Relaxed structures from a DFT study of these cases:
- tris(acetylacetonato)ruthenium adsorbed on amorphous Si3N4 with 4.3 NH2 and 4.3 NH per nm²
- the reaction N-H* + Ru(acac)3 → N-Ru(acac)2* + Hacac (Ru(acac)3 = tris(acetylacetonato)ruthenium) on amorphous Si3N4 with 4.3 NH2 and 4.3 NH per nm²

They can include metastable forms and reference structures, such as a clean host or a free molecule. Learned potentials proposed many of the starting structures, and made any amorphous part.

A slab (H56N92Si62), relaxed in r2SCAN+rVV10 with the first 78 atoms held:
210
Lattice="14.8504 0 0 -0.2059 15.6823 0 0 0 32.5" pbc="T T F"
H 13.02 4.703 6
H 5.492 12.544 6
H 11.577 2.737 6.169
H 2.224 5.796 6.18
H 4.048 10.578 6.169
H 9.546 13.637 6.18
H 4.895 0.087 6.398
H 6.408 2.757 6.418
H 12.217 7.928 6.398
H 13.73 10.598 6.418
H 0.223 4.558 6.589
H 7.545 12.399 6.589
H 4.157 3.87 6.727
H 11.479 11.711 6.727
H 0.017 7.137 6.786
H 7.34 14.978 6.786
Si 12.192 3.86 6.898
Si 4.664 11.701 6.898
H 9.923 7.277 7.009
H 2.395 15.118 7.009
H 13.265 0.943 7.178
H 5.736 8.784 7.178
N 12.342 7.451 7.282
N 4.814 15.292 7.282
H 1.965 1.413 7.474
N 8.97 2.868 7.483
N 0.587 4.529 7.536
Si 2.178 5.07 7.478
H 9.287 9.254 7.474
N 1.441 10.709 7.483
N 7.909 12.37 7.536
Si 9.501 12.911 7.478
N 3.631 4.099 7.553
H 8.647 6.42 7.608
H 5.314 6.986 7.606
N 10.953 11.94 7.553
H 1.118 14.262 7.608
H 12.636 14.827 7.606
Si 7.124 2.7 7.714
N 10.98 4.927 7.706
Si 14.446 10.541 7.714
N 3.452 12.768 7.706
N 5.484 6.014 7.828
N 12.807 13.855 7.828
Si 10.975 6.671 7.867
Si 13.918 7.426 7.882
Si 3.447 14.512 7.867
Si 6.389 15.267 7.882
N 8.33 5.551 8.019
N 0.802 13.392 8.019
N 13.073 3.293 8.276
N 5.545 11.134 8.276
N 2.119 1.667 8.433
Si 9.514 4.366 8.401
N 9.441 9.508 8.433
Si 1.986 12.207 8.401
N 6.909 1.189 8.522
Si 13.011 1.568 8.501
N 14.232 9.03 8.522
Si 5.483 9.41 8.501
Si 4.238 5.205 8.708
Si 11.56 13.046 8.708
Si 14.318 4.451 8.774
Si 6.811 5.541 8.783
N 2.79 6.118 8.84
Si 6.79 12.292 8.774
Si 14.133 13.382 8.783
N 10.112 13.959 8.84
Si 9.845 1.893 8.914
N 6.641 3.792 8.904
Si 2.317 9.734 8.914
N 13.964 11.633 8.904
N 11.346 1.037 8.985
N 3.818 8.878 8.985
N 14.023 6.166 9.137
N 6.495 14.007 9.137
N 10.729 7.092 9.543
N 3.201 14.934 9.543
Si 3.137 1.026 9.628
N 14.388 1.169 9.559
Si 0.962 2.193 9.615
Si 10.461 8.868 9.627
N 6.861 9.01 9.56
Si 8.285 10.037 9.616
N 9.851 3.393 9.784
Si 2.902 7.545 9.838
N 2.334 11.231 9.788
Si 10.227 15.387 9.84
N 9.03 0.711 9.897
N 1.5 8.549 9.891
N 4.622 1.684 9.998
Si 5.542 3.095 10.04
N 0.448 3.791 9.996
N 11.946 9.525 9.997
Si 12.865 10.938 10.039
N 7.773 11.634 9.997
Si 7.381 1.084 10.216
Si 14.705 8.925 10.216
N 4.678 4.535 10.344
N 6.421 6.386 10.317
N 12.002 12.376 10.344
N 13.742 14.233 10.317
N 2.147 1.867 10.807
Si 13.805 6.343 10.824
N 9.473 9.709 10.808
Si 6.272 14.185 10.824
Si 14.517 0.039 10.904
Si 6.988 7.873 10.896
N 6.791 2.484 11.093
Si 11.026 6.259 11.104
N 14.11 10.321 11.095
Si 3.496 14.097 11.099
N 6.357 0.113 11.253
N 12.517 5.327 11.289
N 13.681 7.951 11.255
N 4.982 13.164 11.267
Si 10.172 3.414 11.441
Si 2.659 11.254 11.45
Si 5.72 5.37 11.511
N 3.519 7.367 11.458
Si 13.046 13.213 11.509
N 10.851 15.213 11.457
Si 4.925 1.011 11.613
Si 0.704 4.342 11.618
N 0.404 5.979 11.585
N 8.43 7.309 11.615
Si 12.252 8.857 11.614
Si 8.03 12.186 11.621
N 7.717 13.819 11.595
N 0.902 15.144 11.613
N 11.696 2.65 11.791
N 9.956 5.091 11.76
N 4.184 10.501 11.834
N 2.429 12.931 11.76
N 11.08 7.671 12.145
N 3.549 15.509 12.141
N 2.306 4.325 12.242
N 9.634 12.176 12.243
N 13.706 0.768 12.273
Si 11.96 0.947 12.272
Si 2.689 2.657 12.265
N 6.166 8.586 12.265
Si 4.415 8.786 12.274
Si 10.015 10.509 12.262
Si 12.725 3.939 12.371
N 7.164 4.754 12.378
Si 8.52 5.784 12.426
Si 5.213 11.824 12.397
N 14.488 12.591 12.372
Si 0.992 13.621 12.423
N 9.083 2.67 12.53
Si 7.439 3.069 12.543
Si 3.103 5.919 12.538
H 0.561 6.466 12.462
N 1.557 10.487 12.512
Si -0.08 10.909 12.539
Si 10.434 13.772 12.544
H 7.863 14.305 12.475
N 4.341 2.337 12.581
N 14.389 3.478 12.578
N 11.663 10.178 12.584
N 6.875 11.305 12.578
Si 2.145 0.109 12.837
Si 9.467 7.96 12.839
N 4.753 5.66 12.901
N 12.084 13.508 12.899
H 9.461 1.993 13.181
Si 7.17 9.725 13.223
H 1.968 9.903 13.231
N 1.63 1.688 13.316
Si 14.717 1.912 13.275
N 8.946 9.544 13.315
H 12.125 10.442 13.447
H 4.786 2.578 13.46
H 5.08 5.157 13.715
H 12.421 13.036 13.726
N 2.117 6.481 13.823
N 9.459 14.354 13.823
N 11.359 0.976 13.909
N 9 6.641 13.879
N 3.821 8.754 13.913
N 1.471 14.475 13.878
N 6.742 2.487 14.027
N 12.196 4.252 14.002
N 14.073 10.345 14.031
N 4.788 12.417 13.956
H 11.27 4.658 14.072
H 3.876 12.835 14.068
H 6.821 1.492 14.203
H 2.227 7.408 14.204
H 14.195 9.361 14.242
H 9.638 15.271 14.207
H 11.511 1.899 14.306
H 4.105 7.918 14.414
H 4.222 9.537 14.42
H 11.79 0.292 14.52
H 1.709 5.81 14.453
H 9.028 13.703 14.459
H 12.838 4.811 14.55
H 9.572 6.262 14.619
H 2.038 14.097 14.623
H 7.07 2.979 14.849
N 6.526 9.662 14.831
H 14.36 10.881 14.839
H 5.036 11.845 14.75
N 14.267 1.942 14.922
H 13.373 2.321 15.191
H 6.408 8.716 15.174
H 14.549 1.171 15.508
H 7.117 10.152 15.493

A slab (C10H69N92O4RuSi62, net moment 1 μB), relaxed in r2SCAN+rVV10 with the first 78 atoms held:
238
Lattice="14.8504 0 0 -0.2059 15.6823 0 0 0 32.5" pbc="T T F"
H 13.02 4.703 6
H 5.492 12.544 6
H 11.577 2.737 6.169
H 2.224 5.796 6.18
H 4.048 10.578 6.169
H 9.546 13.637 6.18
H 4.895 0.087 6.398
H 6.408 2.757 6.418
H 12.217 7.928 6.398
H 13.73 10.598 6.418
H 0.223 4.558 6.589
H 7.545 12.399 6.589
H 4.157 3.87 6.727
H 11.479 11.711 6.727
H 0.017 7.137 6.786
H 7.34 14.978 6.786
Si 12.192 3.86 6.898
Si 4.664 11.701 6.898
H 9.923 7.277 7.009
H 2.395 15.118 7.009
H 13.265 0.943 7.178
H 5.736 8.784 7.178
N 12.342 7.451 7.282
N 4.814 15.292 7.282
H 1.965 1.413 7.474
N 8.97 2.868 7.483
N 0.587 4.529 7.536
Si 2.178 5.07 7.478
H 9.287 9.254 7.474
N 1.441 10.709 7.483
N 7.909 12.37 7.536
Si 9.501 12.911 7.478
N 3.631 4.099 7.553
H 8.647 6.42 7.608
H 5.314 6.986 7.606
N 10.953 11.94 7.553
H 1.118 14.262 7.608
H 12.636 14.827 7.606
Si 7.124 2.7 7.714
N 10.98 4.927 7.706
Si 14.446 10.541 7.714
N 3.452 12.768 7.706
N 5.484 6.014 7.828
N 12.807 13.855 7.828
Si 10.975 6.671 7.867
Si 13.918 7.426 7.882
Si 3.447 14.512 7.867
Si 6.389 15.267 7.882
N 8.33 5.551 8.019
N 0.802 13.392 8.019
N 13.073 3.293 8.276
N 5.545 11.134 8.276
N 2.119 1.667 8.433
Si 9.514 4.366 8.401
N 9.441 9.508 8.433
Si 1.986 12.207 8.401
N 6.909 1.189 8.522
Si 13.011 1.568 8.501
N 14.232 9.03 8.522
Si 5.483 9.41 8.501
Si 4.238 5.205 8.708
Si 11.56 13.046 8.708
Si 14.318 4.451 8.774
Si 6.811 5.541 8.783
N 2.79 6.118 8.84
Si 6.79 12.292 8.774
Si 14.133 13.382 8.783
N 10.112 13.959 8.84
Si 9.845 1.893 8.914
N 6.641 3.792 8.904
Si 2.317 9.734 8.914
N 13.964 11.633 8.904
N 11.346 1.037 8.985
N 3.818 8.878 8.985
N 14.023 6.166 9.137
N 6.495 14.007 9.137
N 10.729 7.092 9.543
N 3.201 14.934 9.543
Si 3.138 1.026 9.629
N 14.388 1.171 9.56
Si 0.963 2.195 9.616
Si 10.456 8.866 9.638
N 6.858 9.009 9.56
Si 8.28 10.035 9.612
N 9.863 3.388 9.783
Si 2.901 7.545 9.838
N 2.333 11.231 9.789
Si 10.224 15.387 9.836
N 9.027 0.707 9.889
N 1.499 8.549 9.889
N 4.622 1.684 10.001
Si 5.543 3.095 10.039
N 0.446 3.792 10
N 11.927 9.546 10.044
Si 12.873 10.94 10.04
N 7.771 11.632 9.993
Si 7.382 1.083 10.216
Si 14.704 8.925 10.218
N 4.678 4.535 10.343
N 6.426 6.386 10.316
N 12.001 12.374 10.346
N 13.736 14.234 10.31
N 2.148 1.866 10.809
Si 13.8 6.341 10.823
N 9.455 9.703 10.81
Si 6.269 14.182 10.823
Si 14.512 0.034 10.896
Si 6.992 7.873 10.898
N 6.787 2.479 11.093
Si 11.021 6.262 11.1
N 14.111 10.323 11.093
Si 3.491 14.097 11.102
N 13.678 7.949 11.242
N 6.357 0.108 11.254
N 12.511 5.33 11.29
N 4.978 13.162 11.269
Si 10.182 3.419 11.446
Si 5.724 5.367 11.509
N 3.513 7.369 11.461
Si 2.65 11.253 11.455
Si 13.043 13.215 11.505
N 10.838 15.207 11.454
Si 4.927 1.011 11.616
Si 0.7 4.339 11.625
N 0.395 5.976 11.595
N 8.432 7.313 11.627
Si 12.264 8.856 11.639
Si 8.032 12.179 11.615
N 7.715 13.813 11.592
N 0.896 15.148 11.614
N 9.937 5.101 11.719
N 11.711 2.652 11.811
N 4.179 10.5 11.84
N 2.422 12.932 11.763
N 11.084 7.669 12.149
N 3.544 15.511 12.143
N 2.306 4.327 12.244
N 9.639 12.162 12.228
N 13.687 0.747 12.265
Si 11.934 0.944 12.271
Si 2.691 2.66 12.264
N 6.165 8.584 12.267
Si 4.413 8.784 12.276
Si 10.012 10.493 12.257
Si 12.717 3.966 12.395
N 7.158 4.746 12.372
Si 8.515 5.773 12.42
Si 5.213 11.82 12.397
N 14.479 12.587 12.354
Si 0.982 13.62 12.423
N 9.086 2.657 12.51
Si 7.446 3.061 12.542
Si 3.106 5.919 12.543
H 0.536 6.477 12.465
N 1.552 10.482 12.519
Si -0.088 10.9 12.549
Si 10.429 13.762 12.539
H 7.849 14.303 12.47
N 4.341 2.334 12.589
N 14.391 3.469 12.588
N 6.879 11.299 12.575
N 11.676 10.17 12.656
Si 2.138 0.113 12.84
N 4.758 5.666 12.896
Si 9.478 7.939 12.866
N 12.082 13.521 12.896
Si 14.689 1.881 13.227
H 9.503 2.089 13.24
Si 7.173 9.718 13.223
H 1.977 9.872 13.21
N 1.616 1.701 13.317
N 8.955 9.533 13.33
H 4.801 2.592 13.455
H 11.775 9.974 13.648
H 5.098 5.192 13.72
H 12.41 13.029 13.714
N 9.473 14.3 13.848
N 11.315 0.934 13.896
N 12.112 4.469 13.938
N 2.152 6.458 13.858
N 9.06 6.585 13.886
N 3.812 8.751 13.914
N 1.457 14.478 13.877
N 6.769 2.47 14.03
H 11.923 5.459 14.039
N 14.185 10.249 14.047
N 4.797 12.419 13.957
H 3.886 12.84 14.066
H 6.834 1.468 14.172
H 2.17 7.402 14.208
H 9.478 15.252 14.179
H 11.574 0.115 14.435
H 11.652 1.747 14.403
H 1.611 5.803 14.396
H 4.076 7.906 14.411
H 4.231 9.523 14.425
H 8.9 13.66 14.372
H 13.494 10.787 14.549
H 2.011 14.098 14.63
H 12.607 4.124 14.75
H 0.072 9.994 14.688
H 5.03 11.832 14.746
N 14.042 1.817 14.832
H 7.197 2.938 14.825
N 6.52 9.662 14.827
H 13.997 6.884 15.08
H 13.862 0.875 15.156
H 6.401 8.717 15.179
H 14.648 2.264 15.51
H 5.423 3.983 15.507
O 11.335 6.79 15.485
H 7.11 10.157 15.486
Ru 9.524 5.876 15.623
H 13.296 8.401 15.577
O 7.763 4.911 15.767
C 13.541 7.401 15.932
C 6.754 5.45 16.334
C 12.29 6.67 16.32
C 5.497 4.627 16.382
H 4.61 5.254 16.462
O 9.019 7.413 16.688
H 14.263 7.451 16.745
C 6.748 6.709 16.957
C 7.829 7.571 17.141
H 5.528 3.973 17.259
O 10.129 4.882 17.316
H 5.812 7.017 17.405
C 12.282 5.881 17.479
H 8.307 9.604 17.579
C 11.248 5.039 17.904
C 7.668 8.813 17.97
H 6.631 9.147 17.996
H 13.181 5.894 18.079
H 11.356 3.148 18.873
H 7.988 8.61 18.995
C 11.434 4.204 19.139
H 12.391 4.384 19.623
H 10.625 4.415 19.841

A slab (C10H69N92O4RuSi62, net moment 1 μB), relaxed in r2SCAN+rVV10 with the first 78 atoms held:
238
Lattice="14.8504 0 0 -0.2059 15.6823 0 0 0 32.5" pbc="T T F"
H 13.02 4.703 6
H 5.492 12.544 6
H 11.577 2.737 6.169
H 2.224 5.796 6.18
H 4.048 10.578 6.169
H 9.546 13.637 6.18
H 4.895 0.087 6.398
H 6.408 2.757 6.418
H 12.217 7.928 6.398
H 13.73 10.598 6.418
H 0.223 4.558 6.589
H 7.545 12.399 6.589
H 4.157 3.87 6.727
H 11.479 11.711 6.727
H 0.017 7.137 6.786
H 7.34 14.978 6.786
Si 12.192 3.86 6.898
Si 4.664 11.701 6.898
H 9.923 7.277 7.009
H 2.395 15.118 7.009
H 13.265 0.943 7.178
H 5.736 8.784 7.178
N 12.342 7.451 7.282
N 4.814 15.292 7.282
H 1.965 1.413 7.474
N 8.97 2.868 7.483
N 0.587 4.529 7.536
Si 2.178 5.07 7.478
H 9.287 9.254 7.474
N 1.441 10.709 7.483
N 7.909 12.37 7.536
Si 9.501 12.911 7.478
N 3.631 4.099 7.553
H 8.647 6.42 7.608
H 5.314 6.986 7.606
N 10.953 11.94 7.553
H 1.118 14.262 7.608
H 12.636 14.827 7.606
Si 7.124 2.7 7.714
N 10.98 4.927 7.706
Si 14.446 10.541 7.714
N 3.452 12.768 7.706
N 5.484 6.014 7.828
N 12.807 13.855 7.828
Si 10.975 6.671 7.867
Si 13.918 7.426 7.882
Si 3.447 14.512 7.867
Si 6.389 15.267 7.882
N 8.33 5.551 8.019
N 0.802 13.392 8.019
N 13.073 3.293 8.276
N 5.545 11.134 8.276
N 2.119 1.667 8.433
Si 9.514 4.366 8.401
N 9.441 9.508 8.433
Si 1.986 12.207 8.401
N 6.909 1.189 8.522
Si 13.011 1.568 8.501
N 14.232 9.03 8.522
Si 5.483 9.41 8.501
Si 4.238 5.205 8.708
Si 11.56 13.046 8.708
Si 14.318 4.451 8.774
Si 6.811 5.541 8.783
N 2.79 6.118 8.84
Si 6.79 12.292 8.774
Si 14.133 13.382 8.783
N 10.112 13.959 8.84
Si 9.845 1.893 8.914
N 6.641 3.792 8.904
Si 2.317 9.734 8.914
N 13.964 11.633 8.904
N 11.346 1.037 8.985
N 3.818 8.878 8.985
N 14.023 6.166 9.137
N 6.495 14.007 9.137
N 10.729 7.092 9.543
N 3.201 14.934 9.543
N 6.865 9.019 9.547
Si 3.128 1.019 9.638
N 14.384 1.161 9.556
Si 0.955 2.189 9.613
Si 10.47 8.868 9.62
Si 8.291 10.044 9.613
N 9.839 3.399 9.794
Si 2.905 7.547 9.839
N 2.329 11.235 9.784
Si 10.22 15.389 9.841
N 9.021 0.716 9.896
N 1.502 8.551 9.892
N 4.606 1.691 9.982
Si 5.518 3.094 10.005
N 0.433 3.784 10.006
N 11.961 9.517 9.993
Si 12.87 10.935 10.041
N 7.747 11.63 10.022
Si 7.364 1.07 10.22
Si 14.708 8.925 10.214
N 4.667 4.532 10.334
N 6.4 6.397 10.288
N 12.002 12.373 10.345
N 13.747 14.223 10.319
N 2.126 1.853 10.811
Si 13.804 6.34 10.825
N 9.499 9.738 10.784
Si 6.272 14.165 10.826
Si 14.512 0.032 10.902
Si 7.006 7.865 10.857
Si 11.029 6.26 11.104
N 14.128 10.327 11.089
Si 3.51 14.13 11.121
N 6.345 0.086 11.224
N 6.663 2.434 11.155
N 12.515 5.325 11.273
N 13.692 7.952 11.259
N 4.987 13.158 11.314
Si 2.657 11.269 11.438
Si 10.169 3.436 11.46
Si 5.745 5.351 11.476
N 8.473 7.313 11.514
N 3.514 7.38 11.467
Si 13.047 13.208 11.513
N 10.834 15.216 11.459
Si 4.985 1.086 11.624
Si 0.691 4.33 11.632
N 0.398 5.969 11.599
Si 12.257 8.848 11.611
N 7.699 13.797 11.626
N 0.893 15.149 11.633
Si 8.022 12.169 11.653
N 11.698 2.67 11.802
N 9.967 5.114 11.796
N 4.176 10.485 11.799
N 2.439 12.947 11.763
N 11.087 7.671 12.144
N 3.561 15.568 12.142
N 2.305 4.314 12.235
N 6.177 8.564 12.243
Si 10.044 10.524 12.233
N 9.636 12.182 12.247
N 13.676 0.753 12.258
Si 11.928 0.965 12.269
Si 2.661 2.636 12.274
N 7.195 4.739 12.271
Si 4.427 8.78 12.26
Si 12.712 3.973 12.411
Si 8.506 5.806 12.421
Si 5.199 11.768 12.401
N 14.491 12.593 12.384
Si 0.997 13.624 12.434
N 9.069 2.671 12.516
Si 3.126 5.894 12.523
H 0.548 6.468 12.468
N 1.569 10.519 12.527
Si -0.077 10.91 12.539
Si 10.43 13.779 12.546
H 7.855 14.317 12.483
Si 7.43 3.057 12.562
N 14.385 3.471 12.618
N 11.687 10.19 12.566
N 6.866 11.274 12.645
N 4.306 2.321 12.688
H 4.755 3.222 12.834
Si 9.466 7.962 12.804
Si 2.149 0.116 12.851
N 4.76 5.504 12.852
N 12.081 13.506 12.897
H 9.447 1.97 13.144
Si 14.678 1.868 13.244
Si 7.228 9.653 13.202
H 1.96 9.873 13.2
N 1.601 1.693 13.324
N 8.974 9.56 13.255
H 12.137 10.45 13.436
H 5.24 5.683 13.733
H 12.415 13.044 13.73
N 2.201 6.491 13.831
N 9.471 14.337 13.843
N 11.31 0.985 13.893
N 8.871 6.714 13.863
N 3.89 8.818 13.92
N 1.491 14.471 13.888
N 6.861 2.355 14.015
N 12.173 4.409 13.986
N 14.083 10.316 14.024
N 4.661 12.067 14.03
H 11.405 5.061 14.091
H 3.726 12.455 14.093
H 5.885 2.184 14.2
H 2.295 7.438 14.166
H 14.173 9.321 14.194
H 9.494 15.289 14.173
H 4.053 9.727 14.348
H 11.628 1.831 14.361
H 1.711 5.863 14.446
H 8.988 13.687 14.44
H 11.58 0.195 14.466
H 4.193 8.072 14.536
H 5.283 12.645 14.58
H 2.079 14.091 14.615
H 12.872 4.555 14.697
H 14.407 10.808 14.848
N 14.074 1.724 14.852
H 7.363 2.598 14.857
N 6.97 9.169 14.897
H 13.853 0.772 15.114
H 6.004 9.119 15.204
O 6.219 6.148 15.322
H 4.997 3.886 15.356
H 14.705 2.1 15.548
H 3.701 5.062 15.464
H 7.462 9.804 15.522
Ru 7.948 7.247 15.553
H 12.01 9.238 15.611
O 9.578 8.337 15.94
C 4.546 4.633 16.009
H 10.364 3.433 16.092
O 8.643 5.544 16.316
C 5.551 5.706 16.32
C 10.646 7.795 16.38
C 9.869 5.418 16.649
C 11.788 8.755 16.566
C 10.828 6.439 16.68
H 4.172 4.157 16.914
H 12.685 8.263 16.938
C 10.268 4.016 17.013
H 11.816 6.151 17.013
H 11.495 9.543 17.263
O 7.329 7.821 17.421
H 11.221 3.981 17.538
H 9.49 3.557 17.624
C 5.642 6.166 17.641
C 6.454 7.202 18.109
H 4.974 5.706 18.357
C 6.315 7.674 19.529
H 5.964 8.709 19.534
H 7.295 7.67 20.006
H 5.623 7.063 20.104
